Relaxed structures: P21/m ZrTe3(001) on Fd-3m Ge(110)

1 cell of ZrTe3(001) on 1 of Ge(110), with [010] along [1-10]; the film is strained by +0.7% and −4.4% in the plane and +0.9% along its normal. The learned potential PET-MAD placed the film on the substrate, for up to three pairs of terminations. DFT then relaxed up to 6 Å on each side of the interface, with the rest of the substrate held and the rest of the film rigid, and the same atoms of each slab alone.

The interface (22 Ge, 2 H, 12 Te and 4 Zr atoms), relaxed in r2SCAN+rVV10:
40
Lattice="4.0008 0 0 0 5.658 0 0 0 56" pbc="T T F"
H 0.011 1.942 7.52
H 2.002 5.136 7.516
Ge 0.004 2.852 8.762
Ge 2.004 4.229 8.762
Ge 2.004 0.001 10.733
Ge 0.004 1.418 10.733
Ge 0.002 2.829 12.736
Ge 2.003 4.246 12.735
Ge 2 0 14.736
Ge 0 1.415 14.736
Ge 0 2.829 16.737
Ge 2 4.244 16.737
Ge 2 0 18.737
Ge 0 1.415 18.737
Ge 0 2.829 20.738
Ge 2 4.244 20.738
Ge 2 0 22.738
Ge 0 1.415 22.738
Ge 0.001 2.818 24.739
Ge 2.002 4.231 24.739
Ge 2.003 0.026 26.733
Ge 0.002 1.433 26.758
Ge 2.004 3.938 28.435
Ge 0.004 2.574 28.944
Te 2.007 4.756 31.329
Te 2.007 1.838 31.694
Zr 0.007 0.382 33.258
Te 0.007 3.215 34.435
Te 2.007 0.368 35.44
Zr 2.008 3.207 36.642
Te 0.011 1.798 38.296
Te 0.002 4.567 38.374
Te 2.001 0.348 41.676
Te 2.011 3.104 41.777
Zr 0.006 1.692 43.422
Te 0.006 4.528 44.629
Te 2.006 1.69 45.63
Zr 2.009 4.522 46.847
Te 0.006 0.238 48.542
Te 0.011 3.107 48.49

The strained slab of P21/m ZrTe3(001) alone (12 Te and 4 Zr atoms), relaxed in r2SCAN+rVV10:
16
Lattice="4.0008 0 0 0 5.658 0 0 0 30.24" pbc="T T F"
Te 2.013 4.656 6.523
Te 2.015 1.77 6.662
Zr 0.014 0.35 8.334
Te 0.013 3.181 9.545
Te 2.014 0.348 10.529
Zr 2.014 3.18 11.744
Te 0.017 1.771 13.398
Te 0.008 4.54 13.475
Te 2.007 0.321 16.778
Te 2.017 3.077 16.879
Zr 0.012 1.665 18.524
Te 0.012 4.501 19.731
Te 2.011 1.662 20.732
Zr 2.015 4.495 21.949
Te 0.012 0.21 23.644
Te 0.017 3.08 23.592
